Relaxed surfaces of Ir2Sc2Ba3O12 (Pn-3m)

Miller indices refer to the conventional cell with roughly a = 8.1 Å. A slab's termination, or an adsorbate's site, needn't be the most stable one. Unless it was free, the lattice is the bulk crystal's, which may come from another functional.

A (100) slab (12 Ba, 8 Ir, 48 O and 8 Sc atoms, net moment 0.6 μB), relaxed in r2SCAN with the first 38 atoms held:
76
Lattice="8.081 0 0 0 8.081 0 0 0 30.0228" pbc="T T F"
O 4.004 0.036 11.93
O 0.036 4.004 11.93
Ba 2.02 2.02 12.011
Ba 6.061 2.02 12.011
Ba 2.02 6.061 12.011
O 0.036 0.036 12.093
O 4.004 4.004 12.093
Ir 0 0 14.026
Sc 4.041 0 14.026
O 8.043 1.933 13.989
O 4.079 2.108 13.989
Sc 0 4.041 14.026
Ir 4.041 4.041 14.026
O 2.108 4.079 13.989
O 1.933 8.043 13.989
O 6.148 0.038 14.063
O 5.973 4.002 14.063
O 4.002 5.973 14.063
O 0.038 6.148 14.063
Ba 6.061 2.02 16.041
O 4.077 4.077 15.96
Ba 2.02 6.061 16.041
Ba 6.061 6.061 16.041
O 8.045 8.045 15.96
O 8.045 4.077 16.123
O 4.077 8.045 16.123
O 5.973 0.038 18.019
O 6.148 4.002 18.019
O 0.038 5.973 18.019
O 4.002 6.148 18.019
Sc 0 0 18.056
Ir 4.041 0 18.056
O 4.079 1.933 18.093
O 8.043 2.108 18.093
Ir 0 4.041 18.056
Sc 4.041 4.041 18.056
O 1.933 4.079 18.093
O 2.108 8.043 18.093
O 4.216 4.216 7.938
O 7.906 7.906 7.938
Ba 6.061 2.02 7.978
Ba 2.02 6.061 7.978
O 8.004 4.117 8.081
Ba 6.061 6.061 8.102
O 4.117 8.004 8.081
Sc 0.018 0.018 9.862
Sc 4.022 4.022 9.862
O 5.963 0.056 9.987
O 4.09 1.924 9.987
O 8.031 2.116 9.987
O 6.159 3.985 9.987
Ir 8.075 4.047 9.972
O 1.924 4.09 9.987
O 0.056 5.963 9.987
O 3.985 6.159 9.987
O 2.116 8.031 9.987
Ir 4.047 8.075 9.972
O 0.04 0.04 20.147
O 4.03 0.011 20.052
Ba 2.02 2.02 20.091
Ba 6.061 2.02 20.112
O 0.011 4.03 20.052
O 4.001 4.001 20.147
Ba 2.02 6.061 20.112
Ir 4.042 4.042 21.996
Sc 8.004 4.118 22.006
Sc 4.118 8.004 22.006
Ir 8.08 8.08 21.996
O 1.933 0.003 22.078
O 0.003 1.933 22.078
O 4.037 2.107 22.078
O 2.107 4.037 22.078
O 6.195 0.038 22.195
O 5.927 4.002 22.195
O 4.002 5.927 22.195
O 0.038 6.195 22.195

A (100) slab (12 Ba, 8 Ir, 48 O and 8 Sc atoms, net moment 0.1 μB), relaxed in r2SCAN with the first 26 atoms held:
76
Lattice="8.081 0 0 0 8.081 0 0 0 31.9192" pbc="T T F"
Ba 6.061 2.02 13.945
O 4.077 4.077 13.863
Ba 2.02 6.061 13.945
Ba 6.061 6.061 13.945
O 8.045 8.045 13.863
O 8.045 4.077 14.026
O 4.077 8.045 14.026
O 5.973 0.038 15.923
O 6.148 4.002 15.923
O 0.038 5.973 15.923
O 4.002 6.148 15.923
Sc 0 0 15.96
Ir 4.041 0 15.96
O 4.079 1.933 15.997
O 8.043 2.108 15.997
Ir 0 4.041 15.96
Sc 4.041 4.041 15.96
O 1.933 4.079 15.997
O 2.108 8.043 15.997
O 4.004 0.036 17.893
O 0.036 4.004 17.893
Ba 2.02 2.02 17.974
Ba 6.061 2.02 17.974
Ba 2.02 6.061 17.974
O 0.036 0.036 18.056
O 4.004 4.004 18.056
O 7.431 5.719 7.563
O 7.667 2.305 7.702
O 1.568 7.833 7.882
Sc 7.88 7.802 7.997
O 4.321 1.081 8.096
Ir 7.773 4.051 8.109
Ba 2.494 6.064 9.627
Ba 2.098 1.817 9.702
O 0.389 4.076 9.787
O 7.847 0.003 9.937
O 4.031 0.07 9.948
Ba 5.91 2.018 9.991
O 3.969 3.914 10.034
O 8.041 1.915 11.795
O 1.866 7.988 11.758
Ir 4.022 4.025 11.925
O 5.988 3.961 11.929
O 2.098 4.109 11.928
O 4.01 5.967 11.937
O 8.045 6.141 11.948
Ir 8.03 8.05 11.914
Sc 4.001 0.011 11.951
O 6.116 0.063 12.032
O 4.032 2.097 11.955
Sc 0.055 4.011 11.975
O 2.076 4.104 19.888
Sc 4.096 8.051 19.945
O 6.139 0.068 19.992
O 8.051 1.927 19.983
O 4.005 2.1 19.971
Ir 3.99 4.01 20.005
Sc 8.042 4.051 19.969
O 8.073 6.138 19.964
O 1.947 8.002 19.99
Ir 8.063 8.065 19.994
O 4 5.956 20.124
O 5.906 3.948 20.162
Ba 1.869 6.058 21.928
O 8.01 7.955 21.885
O 3.807 4.044 21.982
O 8.071 4.11 21.971
O 4.429 0.036 22.132
Ba 6.138 5.857 22.217
Ba 6.534 2.023 22.293
Ir 3.732 0.01 23.81
O 0.281 5.121 23.823
Sc 3.839 3.762 23.922
O 5.608 3.793 24.037
O 3.627 6.346 24.218
O 3.391 1.679 24.356

A (110) slab (12 Ba, 8 Ir, 48 O and 8 Sc atoms), relaxed in r2SCAN with the first 30 atoms held:
76
Lattice="8.081 0 0 0 11.4131 0 0 0 27.0977" pbc="T T F"
Sc 0 2.831 12.097
O 2.108 2.778 12.097
Ir 4.041 2.831 12.097
O 5.973 2.884 12.096
Ba 6.061 5.684 12.097
Sc 0 8.537 12.097
Ir 4.041 8.537 12.097
O 5.973 8.484 12.097
O 2.108 8.59 12.096
Ba 2.02 11.39 12.097
O 4.002 1.488 13.488
O 4.077 4.17 13.491
O 4.079 7.195 13.488
O 4.004 9.877 13.491
O 0.038 1.364 13.611
O 8.045 4.285 13.607
O 8.043 7.071 13.611
O 0.036 9.992 13.607
Ba 2.02 2.823 14.95
Ba 6.061 2.823 14.95
Ir 0 5.676 14.95
Sc 4.041 5.676 14.95
O 6.148 5.677 14.897
Ba 2.02 8.53 14.95
Ba 6.061 8.53 14.95
Ir 0 11.383 14.95
O 1.933 11.384 14.897
Sc 4.041 11.383 14.95
O 1.933 5.675 15.003
O 6.148 11.382 15.003
O 0.064 1.362 7.912
O 8.02 4.322 7.908
O 8.017 7.069 7.912
O 0.062 10.028 7.908
O 1.974 5.693 9.082
Ir 8.016 5.692 9.12
Ir 0.065 11.398 9.12
O 6.107 11.399 9.082
Ba 6.235 2.794 9.222
Ba 1.845 2.884 9.224
O 5.982 5.693 9.156
Ba 1.846 8.501 9.222
Ba 6.235 8.591 9.224
O 2.099 11.4 9.156
Sc 3.926 5.687 9.549
Sc 4.154 11.394 9.549
O 0.092 1.402 10.559
O 4.023 1.549 10.612
O 4.061 4.118 10.603
O 7.986 4.267 10.556
O 7.988 7.109 10.559
O 4.058 7.255 10.612
O 4.02 9.824 10.603
O 0.095 9.974 10.556
O 8.064 1.329 16.344
O 0.022 4.301 16.344
O 0.017 7.035 16.344
O 8.059 10.007 16.344
O 4.082 1.488 16.397
O 4 4.144 16.396
O 3.999 7.194 16.397
O 4.081 9.851 16.397
Sc 0.001 2.819 17.594
Sc 8.08 8.525 17.594
O 6.073 2.68 17.856
Ir 4.043 2.814 17.889
O 2.012 2.946 17.856
Ba 2.277 5.666 17.862
O 2.008 8.387 17.856
Ir 4.038 8.521 17.889
O 6.069 8.652 17.855
Ba 5.804 11.372 17.862
O 4.006 1.471 19.055
O 4.077 4.152 19.059
O 4.074 7.177 19.055
O 4.005 9.858 19.06

A (310) slab (24 Ba, 16 Ir, 96 O and 16 Sc atoms, net moment 2.1 μB), relaxed in r2SCAN with the first 58 atoms held:
152
Lattice="8.081 0 0 0 25.5476 0 0 0 26.0005" pbc="T T F"
O 4.004 1.847 11.596
O 8.043 8.365 11.599
O 4.077 14.621 11.596
O 0.038 21.139 11.599
O 4.079 8.199 11.654
O 4.002 20.973 11.654
O 0.036 1.898 11.75
O 8.045 14.672 11.75
O 2.108 6.329 12.276
Sc 0 6.377 12.299
Ir 4.041 6.377 12.299
O 5.973 6.425 12.322
Ba 2.02 12.764 12.299
Ba 6.061 12.764 12.299
O 5.973 19.103 12.276
Sc 0 19.151 12.299
O 2.108 19.198 12.322
Ir 4.041 19.151 12.299
Ba 2.02 25.537 12.299
Ba 6.061 25.537 12.299
O 8.045 10.855 12.847
O 0.036 23.629 12.847
O 4.002 4.554 12.944
O 4.079 17.328 12.944
O 0.038 4.389 12.999
O 4.077 10.907 13.002
O 8.043 17.162 12.999
O 4.004 23.681 13.002
O 1.933 2.567 13.526
O 6.148 15.341 13.526
Ir 0 2.543 13.573
Sc 4.041 2.543 13.573
O 6.148 2.518 13.62
Ba 6.061 8.929 13.573
Ir 0 15.316 13.573
O 1.933 15.292 13.62
Sc 4.041 15.316 13.573
Ba 2.02 21.703 13.573
O 8.043 0.697 14.148
O 4.077 6.952 14.145
O 0.038 13.47 14.148
O 4.004 19.726 14.145
O 4.079 0.531 14.203
O 4.002 13.305 14.203
O 8.045 7.004 14.299
O 0.036 19.777 14.299
Ba 2.02 5.095 14.848
Ba 6.061 5.095 14.848
O 5.973 11.434 14.825
Sc 0 11.482 14.848
Ir 4.041 11.482 14.848
Ba 2.02 17.869 14.848
Ba 6.061 17.869 14.848
O 2.108 24.208 14.825
Sc 0 24.256 14.848
Ir 4.041 24.256 14.848
O 2.108 11.53 14.871
O 5.973 24.304 14.871
O 0.17 6.079 7.137
O 7.911 18.812 7.109
O 4.048 13.286 8.017
O 6.102 5.231 8.408
O 1.962 17.999 8.405
Ir 0.035 5.046 8.521
Ba 2.25 11.363 8.495
Ir 8.041 17.815 8.519
Ba 6.026 23.992 8.548
O 2.102 5.087 8.627
O 5.998 17.876 8.64
Sc 4.205 4.829 8.734
Sc 3.869 17.571 8.728
O 0.028 3.254 8.799
O 8.049 16.033 8.806
O 4.102 2.929 9.047
O 3.874 9.412 9.143
O 4.261 22.226 9.136
O 0.106 9.566 9.219
O 4.02 15.755 9.157
O 7.98 22.334 9.219
O 6.014 1.012 9.509
Ba 6.065 7.891 9.551
Ba 2.041 20.603 9.598
O 2.066 13.839 9.687
Ir 4.072 13.947 9.703
Ir 4.071 1.24 9.816
O 2.07 1.314 9.849
Ba 2.047 7.72 9.804
O 6.014 14.039 9.809
Ba 6.022 20.439 9.823
Sc 0.008 1.303 9.858
Sc 0.061 14.078 9.864
O 0.023 18.69 10.14
O 8.073 5.887 10.16
O 8.057 24.862 10.348
O 4.057 24.954 10.264
O 4.058 5.8 10.442
O 0.032 12.081 10.355
O 4.01 12.161 10.433
O 4.012 18.603 10.416
Ba 2.04 3.806 11.006
Ir 0.015 10.226 11.002
Sc 4.058 10.187 10.979
O 6.161 10.172 11.038
O 1.932 10.286 11.002
Ba 5.983 16.528 11.008
Sc 4.043 22.925 10.998
Ir 0.004 22.988 11.019
O 1.932 22.954 11.03
O 6.157 23.085 11.008
O 8.074 3.173 15.431
O 0.009 15.94 15.414
O 4.013 22.447 15.39
O 4.078 3.255 15.55
O 8.011 9.497 15.468
O 0.064 22.268 15.471
O 4.089 9.626 15.614
O 4.032 15.87 15.69
Sc 3.977 7.625 15.95
O 1.947 20.465 16.041
O 6.087 7.713 16.118
Ir 0.015 20.475 16.138
Ba 6.071 1.115 16.21
O 1.933 7.683 16.198
Ir 8.046 7.701 16.157
Ba 1.978 13.933 16.189
O 6.193 20.43 16.155
Sc 4.034 20.523 16.34
O 4.094 5.647 16.731
O 8.047 5.828 16.724
O 3.976 12.006 16.688
O 0.05 18.606 16.678
O 4.102 24.804 16.658
O 0.156 11.915 16.828
O 7.877 24.793 16.768
O 3.933 18.394 16.983
Sc 0.023 4.005 17.229
Ba 1.939 10.188 17.22
Sc 8.033 16.795 17.234
Ba 6.182 10.516 17.314
O 1.98 16.443 17.341
O 6.052 3.702 17.375
O 2.096 3.898 17.388
Ir 4.036 3.857 17.388
Ir 4.043 16.626 17.373
O 6.023 16.717 17.352
Ba 6.111 22.912 17.364
Ba 1.992 23.156 17.403
O 0.074 21.172 17.838
O 8.016 8.442 17.852
O 3.988 21.594 17.89
O 4.049 15.748 18.855
O 4.036 3.102 18.956

A (210) slab (18 Ba, 12 Ir, 72 O and 12 Sc atoms, net moment 1.8 μB), relaxed in r2SCAN with the first 57 atoms held:
114
Lattice="8.081 0 0 0 18.0601 0 0 0 29.1947" pbc="T T F"
O 0.036 17.138 12.247
Ir 0 3.597 12.336
O 1.933 3.614 12.286
Sc 4.041 3.597 12.336
O 4.077 8.043 12.279
Sc 0 12.627 12.336
Ir 4.041 12.627 12.336
O 5.973 12.576 12.32
O 6.148 3.579 12.386
O 8.045 8.116 12.425
O 2.108 12.677 12.352
O 4.004 17.211 12.392
O 4.079 1.694 13.243
O 8.043 1.85 13.165
Ba 2.02 6.304 13.237
Ba 6.061 6.304 13.237
O 4.079 10.913 13.232
Ba 2.02 15.334 13.237
O 8.043 10.757 13.309
O 8.045 4.492 14.05
Ir 0 9.011 14.139
Sc 4.041 9.011 14.139
O 6.148 9.028 14.089
O 4.004 13.457 14.082
Sc 0 18.041 14.139
O 2.108 17.99 14.123
Ir 4.041 18.041 14.139
O 5.973 0.031 14.155
O 4.077 4.565 14.196
O 1.933 8.993 14.189
O 0.036 13.53 14.228
Ba 6.061 2.688 15.04
O 4.002 7.108 15.046
O 0.038 7.265 14.968
Ba 2.02 11.718 15.04
Ba 6.061 11.718 15.04
O 4.002 16.328 15.035
O 0.038 16.171 15.113
O 4.077 0.811 15.885
O 5.973 5.345 15.926
Sc 0 5.395 15.942
Ir 4.041 5.395 15.942
O 0.036 9.906 15.853
Ir 0 14.425 15.942
O 1.933 14.443 15.892
Sc 4.041 14.425 15.942
O 8.045 0.884 16.031
O 2.108 5.446 15.958
O 4.004 9.979 15.999
O 6.148 14.408 15.992
O 4.079 3.682 16.838
Ba 2.02 8.102 16.844
O 4.079 12.523 16.849
O 8.043 12.679 16.772
Ba 2.02 17.132 16.844
Ba 6.061 17.132 16.844
O 8.043 3.526 16.916
O 7.939 11.598 7.279
O 1.982 10.907 8.671
Ir 8.046 10.729 8.778
O 5.992 10.86 8.875
O 0.049 15.242 8.857
Sc 3.895 10.531 9.025
O 8.038 8.999 9.288
Ba 1.961 13.479 9.639
O 4.056 8.79 9.697
Ba 6.139 13.534 9.667
O 0.066 17.913 9.707
O 8.061 11.809 10.292
Ir 0.049 16.23 10.418
O 6.094 16.264 10.368
O 2.168 7.037 10.472
O 5.969 7.16 10.548
O 4.033 11.827 10.533
O 2.083 16.235 10.466
Ir 4.037 7.145 10.646
O 8.045 2.696 10.715
Sc 0.043 7.152 10.652
Sc 4.148 16.147 10.83
O 4.028 14.309 11.278
O 0.076 14.409 11.32
Ba 6.271 0.846 11.426
O 4.079 5.379 11.418
Ba 6.039 9.88 11.42
Ba 1.848 0.94 11.479
O 8.073 5.402 11.509
Sc 8.054 10.894 17.538
O 6.16 1.86 17.728
O 4.002 6.168 17.651
O 1.978 10.688 17.743
O 8.059 15.267 17.704
O 1.919 1.701 17.77
Ir 0.006 1.83 17.76
Sc 4.077 1.864 17.835
O 0.117 6.123 17.798
Ir 4.015 10.758 17.819
O 6.055 10.903 17.837
O 4.075 15.428 17.831
Ba 2.025 4.499 18.518
O 3.995 9.119 18.504
O 8.074 0.056 18.643
Ba 6.109 4.644 18.596
O 4.015 17.927 18.629
Ba 5.739 13.522 18.728
O 0.106 2.702 19.435
O 3.994 11.655 19.359
Sc 8.075 16.337 19.357
O 3.794 2.778 19.535
O 6.062 16.115 19.603
Ir 4.031 16.283 19.67
O 2.006 16.44 19.673
Ba 2.196 1.057 20.4
O 3.966 14.645 20.354
O 4.058 17.242 21.17

A (100) slab (24 Ba, 16 Ir, 96 O and 16 Sc atoms), relaxed in r2SCAN:
152
Lattice="8.081 0 0 0 16.162 0 0 0 32.0821" pbc="T T F"
O 0.042 8.538 7.932
Ba 1.997 10.114 7.93
O 4.323 12.034 7.933
Ba 6.014 9.945 8.03
O 7.939 12.043 8.05
Ba 6.016 13.882 7.967
O 3.955 8.17 8.082
O 5.925 16.131 9.644
Sc 8.074 7.982 9.733
O 4.017 1.914 9.85
O 0.044 2.117 9.876
O 6.206 4.03 9.907
Ir 4.013 8.02 9.918
O 5.924 8.038 9.934
O 1.922 12.112 9.939
Sc 4.03 12.051 9.863
Ir 8.069 12.131 9.947
O 8.004 14.158 9.88
O 4.086 14.302 9.918
O 1.922 3.994 10.036
O 0.014 5.883 10.008
O 4.02 6.07 9.997
O 2.074 8.091 10.029
O 3.949 9.991 9.961
O 0.012 10.249 10.046
O 6.145 12.216 10.02
O 2.135 0.026 10.053
Ir 4.055 0.066 10.085
Sc 8.013 0.074 10.118
Sc 4.103 4.033 10.09
Ir 8.074 3.983 10.126
Ba 6.058 6.137 11.936
O 3.99 7.98 11.924
Ba 2.006 10.082 11.942
O 0.081 12.269 11.926
O 4.095 16.136 11.921
Ba 2.033 2.031 12.016
O 0.031 4.028 11.965
Ba 2.026 6.089 11.983
Ba 2.014 14.122 11.963
Ba 6.065 14.079 12.001
O 8.058 0.009 12.056
O 4.043 4.022 12.054
O 0.013 8.032 12.09
O 3.987 12.188 12.087
O 1.933 0.039 13.936
Sc 4.039 8.092 13.95
O 2.116 4.002 13.966
Ir 4.056 4.031 14.034
O 4.088 5.954 13.965
O 8.032 6.14 13.975
O 1.927 8.127 13.971
Ir 8.073 8.086 13.978
O 0.027 10.024 14.042
O 4.006 10.194 14.043
Sc 0.007 12.119 13.98
O 2.107 12.087 13.987
Ir 4.036 12.126 13.989
O 5.977 12.174 14.044
O 4.077 14.072 13.974
O 8.044 14.252 13.977
Ir 8.073 0.013 14.05
O 0.05 1.944 14.074
O 3.999 2.094 14.066
Sc 0.021 4.078 14.125
O 5.982 4.065 14.066
O 6.135 8.042 14.059
Sc 4.02 16.135 14.14
O 6.146 16.136 14.084
O 8.05 8.121 15.947
O 4.078 12.092 15.946
O 8.071 0.035 15.957
O 4.074 4.007 15.954
Ba 6.037 6.064 16.029
Ba 2.015 10.103 16.005
Ba 6.06 10.104 16.008
O 4.072 0.04 16.134
Ba 2.025 2.022 16.076
Ba 6.062 2.023 16.074
O 8.043 4.011 16.136
O 4.051 8.116 16.125
O 8.047 12.088 16.128
Ba 6.084 14.145 16.053
Sc 0.02 8.054 17.942
O 4.013 1.943 18.04
O 0.035 2.113 18.039
O 6.144 4.093 18.038
Ir 4.048 8.094 18.031
O 5.976 8.055 17.998
O 3.991 10.025 18.008
O 0.042 10.175 18.016
O 6.14 12.146 18.016
Ir 8.065 12.112 18.047
Sc 4.019 12.159 17.956
O 5.986 16.123 18.022
Sc 0.002 0.011 18.132
O 2.113 0.046 18.111
Ir 4.048 0.005 18.103
Ir 0.004 4.045 18.092
O 1.934 4.007 18.095
Sc 4.033 4.038 18.101
O 8.044 5.991 18.108
O 4.077 6.171 18.105
O 2.107 8.12 18.145
O 1.924 12.083 18.116
O 8.034 14.035 18.116
O 4.089 14.221 18.106
O 0.054 4.107 19.995
O 4.064 8.09 20.026
O 8.079 12.104 20.028
O 4.028 16.113 19.991
Ba 2.035 2.001 20.14
Ba 2.027 6.041 20.118
Ba 6.057 5.998 20.08
Ba 2.007 10.112 20.066
O 4.009 12.109 20.116
Ba 2.015 14.17 20.098
Ba 6.064 14.218 20.146
O 3.96 4.188 20.156
O 8.026 8.056 20.16
O 0.05 16.061 20.158
O 4.028 2.168 22.036
O 1.905 8.107 22.029
Ir 8.066 8.147 21.997
Sc 4.108 8.156 21.963
O 2.119 12.075 22.046
Ir 4.047 12.065 21.956
Sc 8.019 12.114 21.991
O 1.967 0.01 22.053
O 0.091 1.911 22.121
O 2.118 4.031 22.142
Ir 4.053 4.05 22.135
O 5.976 4.135 22.062
O 4.027 13.964 22.074
O 0.02 14.151 22.085
O 6.198 16.119 22.147
Sc 0.01 3.97 22.219
O 4.117 6.077 22.202
O 8.035 6.222 22.163
O 0.024 9.995 22.232
O 3.997 10.198 22.206
O 5.915 12.111 22.175
Ir 0.028 16.101 22.163
Sc 4.047 16.064 22.349
O 6.197 8.05 22.438
O 0.086 0.089 24
O 4.182 3.962 24.032
Ba 6.107 1.864 24.052
O 7.798 3.953 24.149
Ba 6.105 5.801 24.115
O 3.999 0.457 24.15
Ba 2.043 2.033 24.151
